Relaxed structures from a DFT study of interstitial H in amorphous In-Ga-Sn oxide (In:Ga:Sn = 4:1:1)

They can include metastable forms and reference structures, such as a clean host or a free molecule. Learned potentials proposed many of the starting structures, and made any amorphous part.

A periodic cell (Ga10HIn40O95Sn10, charge +1), relaxed in r2SCAN:
156
Lattice="12.5766 0 0 0 12.5766 0 0 0 12.5766" pbc="T T T"
O 0.892 5.591 0.025
O 3.473 4.141 0.212
Sn 1.141 0.528 0.656
O 0.906 2.763 0.724
In 10.242 5.457 0.817
O 8.777 7.256 0.839
O 10.831 10.024 0.789
O 10.434 3.36 1.112
Ga 4.555 7.547 1.091
Ga 0.837 7.185 1.2
O 6.295 8.306 1.202
In 2.18 9.949 1.183
O 11.72 0.762 1.28
O 2.994 0.861 1.277
O 8.325 1.572 1.264
O 5.404 1.937 1.286
O 7.363 4.613 1.254
O 11.547 7.01 1.262
O 5.408 11.469 1.365
In 5.309 4.037 1.451
Sn 1.882 4.393 1.524
In 10.164 8.431 1.925
Sn 7.663 12.268 1.886
O 2.32 6.316 2.045
O 5.141 6.115 2.137
O 3.924 9.055 2.119
O 1.102 11.507 2.059
Ga 5.875 9.862 2.176
In 11.39 11.388 2.204
In 7.379 6.559 2.273
O 7.754 10.296 2.327
O 0.936 8.644 2.39
In 11.897 2.58 2.472
In 8.625 3.258 2.558
In 4.514 0.545 2.673
O 3.409 3.831 2.768
O 9.39 5.236 2.808
O 9.429 12.142 2.945
O 0.316 4.463 2.963
O 8.765 7.947 3.416
O 6.512 0.201 3.526
O 0.885 1.653 3.549
O 10.897 9.577 3.576
In 3.637 6.3 3.724
O 6.925 3.138 3.842
O 10.173 2.311 3.89
O 5.687 10.154 4.039
O 3.425 11.897 4.092
O 11.812 12.041 4.144
In 1.299 12.155 4.11
In 8.797 9.94 4.246
H 6.001 11.077 4.158
In 0.088 8.63 4.308
O 7.06 6.3 4.374
In 3.652 9.786 4.508
Ga 3.507 3.396 4.561
In 9.458 6.3 4.569
Sn 10.123 0.361 4.697
O 11.587 6.727 4.711
O 4.272 1.747 4.765
O 4.428 7.886 4.824
O 4.617 4.844 4.915
Sn 0.379 5.246 4.902
O 1.592 10.031 4.913
O 1.926 6.537 4.955
Sn 6.622 4.558 5.236
In 6.515 1.464 5.277
O 1.894 3.823 5.371
In 0.514 2.3 5.484
O 9.316 11.401 5.733
O 11.583 3.906 5.766
O 8.745 4.463 5.752
In 6.225 7.74 5.805
O 7.631 9.243 5.793
O 8.647 1.402 5.888
Ga 9.874 2.941 6
O 1.468 0.466 6.113
In 3.652 0.174 6.232
O 11.312 1.297 6.162
O 9.297 7.11 6.446
O 0.226 8.429 6.443
O 6.227 3.16 6.612
O 3.461 10.646 6.676
O 5.72 0.171 6.769
O 6.452 5.797 6.973
O 0.41 5.67 7.101
In 2.443 6.25 7.085
In 11.325 7.221 7.114
Sn 1.637 9.671 7.096
O 0.111 10.95 7.345
O 2.968 8.18 7.418
In 8.666 12.413 7.531
Sn 12.524 0.42 7.624
O 3.51 4.55 7.598
In 8.575 5.518 7.703
In 8.346 8.969 7.713
O 0.625 2.477 7.834
O 6.098 8.55 7.81
O 9.887 3.097 7.989
O 10.431 8.88 8.132
In 11.829 4.137 8.168
Sn 5.526 4.309 8.188
O 3.204 0.708 8.3
In 4.46 9.743 8.3
O 10.668 12.304 8.273
Ga 11.185 10.489 8.39
In 2.746 2.757 8.484
O 10.536 5.829 8.512
O 7.618 1.101 8.838
O 8.312 10.774 8.806
In 5.455 0.704 8.883
O 8.151 7.241 9.007
O 4.857 2.682 9.061
O 7.51 4.258 9.11
Ga 8.521 2.654 9.229
O 2.119 9.931 9.29
O 0.597 0.119 9.447
O 5.071 5.63 9.634
O 4.676 11.403 9.602
In 6.134 7.421 9.677
O 4.5 8.604 10.017
O 12.455 4.501 10.13
O 2.06 6.728 10.096
In 2.462 11.94 10.078
In 9.86 7.049 10.232
O 11.53 10.529 10.163
O 2.546 3.584 10.383
O 11.838 7.444 10.695
Ga 0.465 6.082 10.83
Sn 2.72 8.576 10.843
Ga 11.818 12.327 10.767
In 8.666 10.87 10.924
In 3.544 5.348 11.003
O 11.701 1.664 11.067
O 8.561 2.6 11.116
In 0.736 2.878 11.125
O 5.219 0.746 11.195
O 9.351 8.839 11.32
O 2.156 1.095 11.391
O 9.525 5.365 11.443
O 6.859 9.721 11.353
In 7.519 4.753 11.49
O 6.845 6.764 11.518
O 10.04 12.318 11.461
In 11.786 9.277 11.722
In 5.363 11.184 11.743
O 5.859 3.554 11.825
O 3.269 10.377 11.918
O 0.529 11.622 11.998
In 6.879 1.68 12.146
O 3.689 7.198 12.146
In 3.864 2.062 12.174
Ga 7.678 8.266 12.241
O 1.208 8.581 12.327
In 10.088 1.647 12.397
O 7.452 12.157 12.388

A periodic cell (Ga10HIn40O95Sn10, charge +1), relaxed in HSE06:
156
Lattice="12.5766 0 0 0 12.5766 0 0 0 12.5766" pbc="T T T"
O 0.896 5.586 0.037
O 3.469 4.113 0.182
Sn 1.135 0.5 0.641
O 0.932 2.754 0.719
In 10.234 5.452 0.831
O 8.764 7.271 0.84
O 10.86 10.001 0.787
O 10.444 3.358 1.107
Ga 4.568 7.559 1.097
Ga 0.833 7.166 1.219
O 6.3 8.32 1.216
In 2.193 9.921 1.218
O 2.978 0.814 1.287
O 11.742 0.755 1.273
O 8.318 1.604 1.268
O 5.375 1.949 1.291
O 7.349 4.635 1.281
O 11.543 6.978 1.299
In 5.302 4.052 1.424
O 5.401 11.47 1.379
Sn 1.892 4.383 1.521
In 10.171 8.419 1.913
Sn 7.673 12.292 1.903
O 1.096 11.483 2.047
O 5.136 6.122 2.136
O 2.314 6.291 2.064
O 3.928 9.043 2.149
Ga 5.888 9.876 2.189
In 11.379 11.39 2.191
In 7.383 6.567 2.281
O 0.94 8.62 2.407
O 7.755 10.33 2.376
In 11.903 2.569 2.46
In 8.628 3.26 2.568
In 4.511 0.541 2.683
O 3.415 3.803 2.736
O 9.392 5.226 2.809
O 9.452 12.194 2.904
O 0.334 4.434 2.963
O 8.784 7.931 3.411
O 6.508 0.22 3.521
O 0.859 1.632 3.556
O 10.883 9.571 3.562
In 3.648 6.316 3.727
O 10.185 2.308 3.882
O 6.957 3.136 3.87
O 5.683 10.172 4.05
O 3.407 11.894 4.096
O 11.803 12.019 4.133
In 1.285 12.151 4.095
H 5.995 11.091 4.162
In 0.066 8.633 4.3
In 8.799 9.909 4.258
O 7.062 6.302 4.378
Ga 3.51 3.394 4.533
In 3.661 9.79 4.519
In 9.478 6.288 4.561
Sn 10.127 0.366 4.677
O 4.267 1.742 4.749
O 11.609 6.709 4.683
O 4.431 7.893 4.844
O 4.629 4.835 4.874
Sn 0.386 5.23 4.888
O 1.601 10.011 4.909
O 1.944 6.495 4.965
Sn 6.628 4.564 5.232
In 6.514 1.475 5.28
O 1.895 3.802 5.348
In 0.51 2.296 5.479
O 9.283 11.419 5.689
O 11.595 3.898 5.755
O 8.746 4.461 5.758
In 6.223 7.73 5.823
O 7.658 9.195 5.808
O 8.657 1.403 5.883
Ga 9.88 2.941 6.001
O 1.458 0.457 6.102
O 11.318 1.283 6.148
In 3.639 0.17 6.219
O 9.336 7.078 6.433
O 0.2 8.439 6.421
O 6.213 3.177 6.598
O 3.454 10.636 6.688
O 5.687 0.199 6.759
O 6.449 5.798 6.971
O 0.403 5.667 7.097
In 2.433 6.237 7.069
In 11.329 7.216 7.116
Sn 1.636 9.655 7.064
O 2.924 8.165 7.437
O 0.15 10.941 7.377
In 8.69 12.418 7.518
Sn 12.53 0.418 7.605
O 3.513 4.557 7.588
In 8.587 5.525 7.696
In 8.339 8.984 7.737
O 0.62 2.477 7.821
O 6.076 8.564 7.813
O 9.9 3.1 7.988
O 10.429 8.893 8.098
In 11.832 4.144 8.18
Sn 5.526 4.305 8.179
O 10.684 12.286 8.229
O 3.19 0.726 8.28
In 4.429 9.74 8.331
Ga 11.203 10.483 8.386
In 2.742 2.772 8.473
O 10.538 5.842 8.527
O 7.616 1.109 8.795
O 8.319 10.792 8.802
In 5.454 0.712 8.869
O 4.852 2.679 9.037
O 8.152 7.247 8.99
O 7.511 4.264 9.085
Ga 8.513 2.66 9.216
O 2.158 9.94 9.324
O 0.578 0.131 9.433
O 5.061 5.607 9.634
In 6.122 7.389 9.642
O 4.66 11.427 9.605
O 4.51 8.585 10.021
In 2.46 11.975 10.008
O 12.442 4.513 10.145
O 2.052 6.749 10.141
In 9.849 7.06 10.247
O 11.509 10.536 10.163
O 2.503 3.608 10.345
Ga 0.453 6.096 10.85
O 11.815 7.454 10.75
Ga 11.81 12.338 10.762
Sn 2.748 8.582 10.879
In 8.659 10.879 10.928
In 3.521 5.346 10.994
O 11.716 1.666 11.095
O 8.557 2.591 11.099
In 0.735 2.893 11.138
O 5.225 0.754 11.213
O 9.307 8.846 11.3
O 2.161 1.076 11.39
O 6.857 9.781 11.4
O 10.025 12.337 11.438
In 7.522 4.775 11.506
O 9.51 5.384 11.465
O 6.855 6.784 11.483
In 11.849 9.316 11.721
O 5.901 3.568 11.846
In 5.345 11.204 11.769
O 3.305 10.324 11.979
O 0.508 11.614 11.986
In 6.878 1.694 12.16
In 3.849 2.01 12.232
O 3.706 7.186 12.158
Ga 7.666 8.281 12.23
O 1.222 8.578 12.348
In 10.078 1.659 12.384
O 7.46 12.191 12.433

A periodic cell (Ga10HIn40O95Sn10, charge +1), relaxed in r2SCAN:
156
Lattice="12.5766 0 0 0 12.5766 0 0 0 12.5766" pbc="T T T"
O 0.831 5.555 0.02
O 3.494 4.054 0.378
Sn 1.143 0.574 0.715
O 10.809 10.068 0.744
O 0.921 2.763 0.766
In 10.241 5.486 0.801
O 8.687 7.268 0.787
In 2.034 10.008 0.996
O 10.438 3.396 1.119
O 11.493 7.107 1.105
Ga 0.823 7.202 1.13
Ga 4.377 7.513 1.124
O 6.181 8.27 1.116
O 7.299 4.622 1.208
O 3.019 0.846 1.34
O 11.711 0.769 1.321
O 8.366 1.615 1.27
O 5.437 1.965 1.274
O 5.424 11.4 1.406
Sn 1.858 4.425 1.568
In 5.3 4.011 1.739
O 2.386 6.378 1.9
In 10.078 8.487 1.865
Sn 7.727 12.303 1.889
O 3.683 9.039 2.01
O 1.122 11.541 2.094
O 5.087 6.15 2.226
In 7.313 6.596 2.247
O 0.806 8.71 2.231
Ga 6.05 9.812 2.17
O 7.872 10.313 2.237
In 11.445 11.345 2.226
In 11.896 2.612 2.497
In 8.612 3.316 2.554
In 4.572 0.474 2.685
O 9.327 5.311 2.776
O 3.353 3.924 2.901
O 0.281 4.511 2.963
O 9.459 12.138 3.001
O 8.711 8.014 3.381
O 6.573 0.331 3.46
O 10.942 9.536 3.54
O 0.877 1.673 3.586
O 6.799 3.32 3.726
In 3.507 6.278 3.787
O 10.174 2.366 3.908
O 5.698 9.654 3.936
O 3.475 11.873 4.101
In 1.328 12.159 4.138
In 0.186 8.506 4.248
In 3.632 9.729 4.162
In 8.909 10.047 4.218
O 11.845 12.04 4.155
O 6.993 6.419 4.384
In 9.39 6.386 4.557
O 1.62 6.762 4.561
Sn 10.189 0.408 4.719
Ga 3.502 3.402 4.683
O 4.264 1.743 4.799
O 11.486 6.702 4.824
O 1.638 9.999 4.858
O 4.57 4.885 4.989
Sn 0.37 5.292 4.965
O 4.141 7.837 5.063
Sn 6.575 4.659 5.243
In 6.518 1.459 5.263
O 1.851 3.894 5.363
In 6.192 8.15 5.438
In 0.545 2.311 5.533
O 8.717 4.506 5.689
O 11.586 3.912 5.837
O 7.75 9.43 5.769
O 9.456 11.451 5.779
O 8.656 1.43 5.868
Ga 9.841 2.989 5.98
O 1.53 0.467 6.133
In 3.692 0.089 6.235
O 11.36 1.293 6.203
H 3.423 7.811 6.334
O 0.213 8.465 6.434
O 6.252 3.136 6.533
O 9.243 7.164 6.455
O 3.493 10.553 6.69
O 5.737 0.155 6.78
O 6.442 5.726 7.041
Sn 1.681 9.643 7.03
In 11.313 7.239 7.087
O 0.474 5.679 7.159
O 2.956 7.926 7.256
O 0.174 10.943 7.366
O 3.464 4.291 7.541
In 8.749 12.402 7.548
O 6.103 8.564 7.622
Sn 12.571 0.394 7.663
In 8.542 5.52 7.666
In 8.376 8.964 7.665
O 0.655 2.432 7.883
In 2.408 6.022 7.936
O 9.85 3.11 7.977
In 11.814 4.109 8.143
Sn 5.519 4.215 8.126
O 10.458 8.87 8.176
In 4.613 9.848 8.296
O 10.731 12.274 8.342
O 3.25 0.58 8.365
Ga 11.269 10.455 8.432
O 10.52 5.805 8.451
In 2.779 2.597 8.617
O 7.67 1.085 8.839
O 8.313 10.762 8.805
In 5.53 0.659 8.895
O 8.151 7.25 8.96
O 4.924 2.616 9.087
O 7.479 4.257 9.127
Ga 8.5 2.672 9.236
O 2.223 9.829 9.171
O 4.821 5.666 9.374
In 6.109 7.297 9.418
O 0.652 0.07 9.496
O 4.816 11.393 9.661
O 2.025 6.705 9.929
O 4.554 8.547 9.892
O 12.522 4.454 10.077
In 2.491 11.852 10.128
In 9.855 7.014 10.17
O 11.651 10.478 10.207
O 2.624 3.617 10.444
O 11.843 7.356 10.619
Ga 0.5 6.031 10.819
Sn 2.793 8.49 10.761
Ga 11.877 12.277 10.823
In 8.697 10.859 10.923
O 11.772 1.63 11.14
O 8.533 2.617 11.141
O 5.229 0.768 11.246
In 0.788 2.885 11.159
In 4.009 5.094 11.19
O 6.777 6.737 11.343
O 9.372 8.797 11.276
O 2.172 1.101 11.427
O 9.53 5.362 11.427
O 6.904 9.769 11.386
O 10.073 12.311 11.448
In 7.532 4.768 11.516
O 5.737 3.717 11.707
In 11.683 9.122 11.716
O 3.273 10.372 11.787
In 5.416 11.208 11.799
O 3.743 7.086 12.045
Ga 7.586 8.214 12.148
O 0.621 11.608 12.079
In 6.865 1.737 12.167
O 1.232 8.508 12.183
In 3.858 2.022 12.271
In 10.111 1.644 12.409
O 7.466 12.215 12.409

A periodic cell (Ga10HIn40O95Sn10, charge +1), relaxed in HSE06:
156
Lattice="12.5766 0 0 0 12.5766 0 0 0 12.5766" pbc="T T T"
O 0.836 5.548 0.001
O 3.423 4.018 0.31
Sn 1.131 0.562 0.711
O 0.911 2.747 0.757
In 10.223 5.465 0.818
O 8.698 7.293 0.808
O 10.848 10.023 0.764
In 2.024 9.982 1
O 10.446 3.388 1.126
Ga 0.818 7.18 1.132
Ga 4.418 7.552 1.093
O 6.202 8.305 1.131
O 7.299 4.644 1.25
O 11.499 7.039 1.155
O 11.72 0.756 1.32
O 8.377 1.648 1.286
O 5.417 1.995 1.286
O 3 0.818 1.355
O 5.345 11.367 1.405
In 5.26 4.072 1.576
Sn 1.832 4.404 1.558
O 2.345 6.332 1.91
In 10.134 8.445 1.895
Sn 7.775 12.342 1.928
O 3.641 9.004 2.01
O 1.117 11.521 2.08
O 5.075 6.165 2.18
O 0.795 8.684 2.237
Ga 6.076 9.848 2.187
In 11.449 11.335 2.227
In 7.323 6.607 2.257
O 7.873 10.364 2.304
In 11.89 2.586 2.502
In 8.617 3.319 2.584
In 4.571 0.465 2.691
O 3.361 3.909 2.833
O 9.335 5.301 2.79
O 0.283 4.465 2.973
O 9.505 12.176 2.985
O 6.57 0.334 3.446
O 8.736 7.999 3.385
O 0.862 1.646 3.591
O 10.951 9.522 3.556
O 6.905 3.254 3.833
In 3.507 6.273 3.758
O 10.193 2.352 3.921
O 5.68 9.636 3.935
In 3.627 9.71 4.134
O 3.465 11.854 4.099
In 1.329 12.147 4.128
In 8.927 10.019 4.234
O 11.854 12.013 4.154
In 0.206 8.48 4.257
O 6.989 6.41 4.381
Ga 3.511 3.387 4.607
In 9.398 6.374 4.565
O 1.622 6.728 4.558
Sn 10.215 0.403 4.724
O 4.267 1.73 4.757
O 11.497 6.678 4.83
O 4.584 4.862 4.918
O 1.656 9.974 4.862
Sn 0.375 5.265 4.957
O 4.139 7.823 5.046
Sn 6.576 4.654 5.248
In 6.532 1.483 5.257
O 1.868 3.87 5.333
In 6.178 8.145 5.443
In 0.558 2.3 5.53
O 8.729 4.513 5.721
O 11.602 3.89 5.84
O 7.755 9.391 5.765
O 9.432 11.459 5.754
O 8.68 1.425 5.881
Ga 9.843 2.988 5.99
O 1.54 0.456 6.123
In 3.693 0.086 6.22
O 11.39 1.267 6.198
H 3.409 7.804 6.328
O 0.226 8.455 6.44
O 6.222 3.151 6.544
O 9.26 7.159 6.451
O 3.487 10.566 6.729
O 5.718 0.194 6.766
O 6.443 5.727 7.033
Sn 1.692 9.639 7.024
In 11.314 7.237 7.078
O 0.464 5.662 7.155
O 2.942 7.918 7.239
O 0.202 10.938 7.378
In 8.775 12.417 7.546
O 3.474 4.342 7.566
O 6.098 8.588 7.635
Sn 0.018 0.389 7.653
In 8.538 5.54 7.664
In 8.384 8.97 7.662
O 0.661 2.426 7.871
In 2.371 6.036 7.925
O 9.864 3.091 7.989
In 11.807 4.102 8.145
Sn 5.522 4.233 8.131
O 10.466 8.889 8.132
In 4.617 9.87 8.32
O 10.752 12.273 8.313
O 3.255 0.61 8.354
O 10.516 5.812 8.45
Ga 11.282 10.46 8.42
In 2.784 2.621 8.59
O 7.664 1.091 8.817
O 8.341 10.771 8.791
In 5.519 0.688 8.877
O 8.153 7.266 8.952
O 4.923 2.641 9.1
O 7.489 4.266 9.122
Ga 8.49 2.676 9.236
O 2.22 9.826 9.181
O 4.884 5.659 9.418
In 6.114 7.32 9.429
O 0.649 0.066 9.49
O 4.814 11.425 9.671
O 2.01 6.716 9.923
O 4.543 8.551 9.889
O 12.473 4.451 10.088
In 2.484 11.857 10.119
In 9.841 6.999 10.179
O 11.616 10.493 10.205
O 2.55 3.668 10.368
O 11.817 7.349 10.648
Ga 0.484 6.025 10.811
Sn 2.787 8.501 10.762
Ga 11.868 12.291 10.821
In 8.712 10.86 10.9
O 11.764 1.633 11.147
O 8.5 2.614 11.146
In 0.779 2.889 11.157
In 3.939 5.092 11.154
O 5.241 0.789 11.271
O 6.818 6.785 11.339
O 9.371 8.803 11.261
O 2.169 1.109 11.427
O 6.928 9.819 11.418
O 10.053 12.323 11.446
In 7.514 4.8 11.52
O 9.502 5.371 11.453
In 11.684 9.134 11.696
O 5.725 3.794 11.788
O 3.254 10.367 11.783
In 5.416 11.232 11.822
O 3.738 7.092 12.04
O 0.607 11.628 12.065
In 6.862 1.744 12.209
Ga 7.619 8.247 12.159
O 1.221 8.508 12.179
In 3.841 1.968 12.319
In 10.104 1.66 12.405
O 7.45 12.242 12.489

A periodic cell (Ga10HIn40O95Sn10, charge -1), relaxed in r2SCAN:
156
Lattice="12.5766 0 0 0 12.5766 0 0 0 12.5766" pbc="T T T"
O 1.332 8.434 0.004
O 3.459 4.09 0.178
O 0.775 5.514 0.151
Sn 1.154 0.507 0.663
O 0.931 2.712 0.702
O 11.084 9.949 0.67
In 10.259 5.492 0.81
O 8.775 7.255 0.817
O 10.478 3.401 1.131
Ga 4.619 7.511 1.115
O 3.033 0.784 1.221
O 8.316 1.63 1.208
O 5.406 1.902 1.186
O 7.369 4.613 1.2
O 6.323 8.332 1.18
O 11.758 0.771 1.255
Ga 0.806 7.126 1.344
In 5.323 4.007 1.416
In 2.252 9.856 1.359
O 5.404 11.347 1.444
Sn 1.891 4.339 1.527
O 11.541 6.93 1.544
In 10.169 8.484 1.802
Sn 7.695 12.311 1.855
O 1.101 11.467 2.019
O 2.354 6.24 2.063
In 11.378 11.377 2.125
O 5.179 6.085 2.17
O 3.88 8.853 2.242
In 7.426 6.537 2.271
Ga 6.014 9.814 2.308
O 7.856 10.331 2.302
In 11.931 2.558 2.493
In 8.63 3.281 2.536
O 0.987 8.578 2.547
In 4.564 0.488 2.614
O 3.432 3.687 2.701
O 9.333 5.259 2.808
O 9.479 12.242 2.842
O 0.362 4.399 3.016
O 6.571 0.313 3.431
O 8.813 7.966 3.382
O 10.873 9.622 3.503
O 0.947 1.628 3.557
In 3.652 6.341 3.739
O 10.197 2.345 3.845
O 6.924 3.234 3.803
O 3.442 11.821 3.97
O 5.785 9.529 4.076
In 1.304 12.124 4.09
O 11.807 12.07 4.062
In 8.802 9.95 4.231
In 0.001 8.614 4.314
O 7.039 6.388 4.374
Ga 3.537 3.343 4.506
In 3.744 9.701 4.516
Sn 10.129 0.396 4.643
In 9.473 6.338 4.572
O 4.347 1.689 4.683
O 4.62 4.807 4.832
O 11.582 6.673 4.751
O 1.88 6.519 4.903
O 1.602 10.066 4.946
Sn 0.394 5.2 4.953
In 6.563 1.534 5.195
Sn 6.626 4.637 5.235
O 4.167 7.691 5.278
O 1.957 3.746 5.402
In 0.578 2.221 5.53
In 6.201 7.975 5.643
O 8.769 4.49 5.727
O 9.263 11.48 5.663
O 8.655 1.479 5.831
O 11.63 3.881 5.814
O 7.792 9.245 5.86
Ga 9.898 2.963 6.005
In 3.828 0.077 6.07
O 1.376 0.314 6.131
O 11.288 1.321 6.113
O 0.151 8.465 6.384
O 3.958 10.619 6.405
O 9.35 7.086 6.491
O 6.199 3.192 6.565
O 6.064 0.173 6.788
O 6.51 5.82 6.968
In 2.538 6.503 6.962
Sn 1.365 9.902 7.01
O 0.491 5.699 7.111
In 11.368 7.205 7.173
O 12.157 10.922 7.256
In 8.385 12.452 7.412
Sn 12.363 0.357 7.619
O 3.537 4.759 7.582
O 2.661 8.444 7.638
In 8.623 5.482 7.733
O 0.614 2.45 7.848
O 6.098 8.602 7.819
In 8.367 8.805 7.752
O 3.415 0.981 7.863
O 9.869 3.156 7.981
H 2.121 11.075 8.019
In 11.878 4.151 8.185
Sn 5.559 4.39 8.155
In 4.37 9.76 8.216
In 2.771 2.895 8.305
O 10.447 8.736 8.363
Ga 10.699 10.598 8.449
O 10.477 12.556 8.369
O 10.588 5.822 8.568
O 8.626 10.718 8.706
In 5.343 0.783 8.844
O 7.566 1.081 8.945
O 4.869 2.808 9.083
O 7.523 4.242 9.107
O 8.128 7.163 9.075
Ga 8.525 2.629 9.219
O 0.534 0.005 9.409
O 5.121 5.687 9.625
O 4.295 11.443 9.567
In 6.096 7.525 9.706
O 4.368 8.64 9.951
O 1.422 9.653 10.114
O 12.476 4.478 10.168
In 9.927 7.18 10.241
O 11.129 10.63 10.232
O 2.585 3.473 10.322
O 2.079 6.586 10.255
In 2.204 11.646 10.354
Ga 11.654 12.407 10.704
Ga 0.446 6.04 10.948
O 11.868 7.459 10.915
O 11.65 1.712 10.995
In 3.627 5.228 10.956
Sn 2.729 8.412 11.008
In 8.729 10.868 10.96
O 5.228 0.721 11.122
O 8.569 2.656 11.106
In 0.769 2.813 11.071
O 6.774 9.754 11.229
O 2.112 1.024 11.391
In 7.532 4.802 11.438
O 9.544 5.435 11.431
O 9.19 8.85 11.354
O 6.773 6.781 11.535
In 12.265 9.48 11.529
O 9.955 12.418 11.601
O 5.856 3.59 11.782
In 5.312 11.175 11.785
O 0.46 11.649 11.917
In 6.883 1.695 12.071
In 3.846 2.018 12.116
O 3.845 7.096 12.145
O 3.306 10.329 12.081
Ga 7.611 8.277 12.226
In 10.092 1.759 12.406
O 7.381 12.147 12.398

A periodic cell (Ga10HIn40O95Sn10, charge -1), relaxed in HSE06:
156
Lattice="12.5766 0 0 0 12.5766 0 0 0 12.5766" pbc="T T T"
O 1.334 8.433 0.004
O 0.806 5.517 0.142
O 3.46 4.074 0.158
Sn 1.158 0.503 0.664
O 0.95 2.716 0.704
O 11.095 9.942 0.675
In 10.224 5.487 0.815
O 8.75 7.283 0.822
O 10.49 3.405 1.124
Ga 4.609 7.536 1.133
O 3.023 0.779 1.243
O 8.331 1.671 1.221
O 5.39 1.922 1.198
O 7.354 4.641 1.226
O 6.311 8.357 1.188
O 11.783 0.766 1.257
Ga 0.801 7.115 1.337
In 5.318 4.029 1.397
In 2.237 9.844 1.363
Sn 1.897 4.339 1.525
O 11.528 6.918 1.492
O 5.356 11.34 1.464
In 10.179 8.472 1.795
Sn 7.736 12.356 1.887
O 1.112 11.462 2.018
O 2.336 6.228 2.084
In 11.393 11.373 2.122
O 5.17 6.101 2.168
In 7.421 6.551 2.283
O 3.837 8.847 2.259
Ga 6.04 9.845 2.316
O 7.861 10.38 2.345
In 11.934 2.555 2.488
O 0.952 8.564 2.538
In 4.566 0.486 2.625
In 8.637 3.293 2.553
O 3.434 3.697 2.688
O 9.333 5.263 2.808
O 9.518 12.278 2.824
O 0.373 4.382 3.013
O 6.577 0.342 3.419
O 8.825 7.958 3.38
O 10.865 9.611 3.492
O 0.913 1.613 3.577
In 3.649 6.333 3.743
O 10.21 2.338 3.838
O 6.965 3.24 3.84
O 3.433 11.831 3.988
O 5.78 9.55 4.072
O 11.808 12.039 4.063
In 1.299 12.125 4.098
In 8.819 9.937 4.238
In 12.56 8.605 4.303
O 7.039 6.39 4.385
Ga 3.54 3.337 4.491
In 3.744 9.706 4.509
Sn 10.152 0.401 4.636
In 9.484 6.334 4.571
O 4.357 1.689 4.66
O 11.597 6.65 4.715
O 4.629 4.798 4.812
Sn 0.395 5.182 4.943
O 1.898 6.472 4.932
O 1.6 10.052 4.936
In 6.576 1.544 5.2
Sn 6.625 4.644 5.245
O 4.182 7.704 5.233
O 1.955 3.725 5.383
In 0.574 2.215 5.545
In 6.195 8.002 5.618
O 9.251 11.496 5.632
O 8.773 4.492 5.742
O 8.668 1.477 5.83
O 11.639 3.869 5.807
O 7.814 9.216 5.855
Ga 9.901 2.962 6.02
In 3.872 0.066 6.058
O 1.344 0.306 6.138
O 11.288 1.308 6.117
O 0.12 8.461 6.362
O 3.966 10.608 6.4
O 9.375 7.072 6.482
O 6.19 3.198 6.56
O 6.044 0.188 6.767
O 6.502 5.799 6.986
In 2.507 6.468 6.983
Sn 1.358 9.876 6.979
O 0.467 5.694 7.116
In 11.365 7.198 7.184
O 12.167 10.902 7.273
In 8.437 12.462 7.412
Sn 12.374 0.335 7.61
O 3.534 4.746 7.585
O 2.645 8.418 7.608
In 8.618 5.489 7.727
O 3.429 1.007 7.812
O 0.608 2.453 7.848
O 6.086 8.603 7.801
In 8.365 8.813 7.752
O 9.877 3.145 7.989
H 2.114 11.039 7.987
In 11.873 4.145 8.199
Sn 5.554 4.365 8.155
In 4.347 9.752 8.212
In 2.765 2.888 8.305
O 10.438 8.731 8.358
O 10.494 12.538 8.355
Ga 10.714 10.584 8.462
O 10.576 5.818 8.57
O 8.637 10.72 8.7
In 5.331 0.777 8.829
O 7.563 1.085 8.902
O 4.867 2.792 9.085
O 7.524 4.244 9.101
O 8.124 7.17 9.053
Ga 8.514 2.631 9.217
O 0.538 0.003 9.403
O 4.257 11.455 9.537
O 5.106 5.647 9.634
In 6.074 7.474 9.643
O 4.375 8.621 9.934
O 1.449 9.656 10.139
O 12.466 4.483 10.18
In 9.914 7.18 10.239
O 11.147 10.627 10.242
O 2.55 3.496 10.293
O 2.078 6.606 10.273
In 2.203 11.647 10.353
Ga 11.668 12.405 10.712
Ga 0.441 6.049 10.948
O 11.857 7.463 10.904
O 11.674 1.703 11.03
In 3.591 5.231 10.952
Sn 2.753 8.424 11.025
In 8.736 10.869 10.962
O 5.232 0.711 11.143
O 8.565 2.637 11.099
In 0.772 2.827 11.089
O 9.169 8.848 11.328
O 6.798 9.836 11.287
O 2.121 1.026 11.405
In 7.517 4.825 11.438
O 9.511 5.454 11.446
O 6.772 6.811 11.489
In 12.278 9.473 11.528
O 9.946 12.427 11.575
O 5.894 3.594 11.803
In 5.313 11.201 11.846
O 0.473 11.653 11.919
In 6.882 1.707 12.097
O 3.325 10.31 12.092
In 3.845 1.985 12.162
O 3.848 7.103 12.157
Ga 7.591 8.295 12.214
In 10.087 1.767 12.396
O 7.383 12.195 12.472
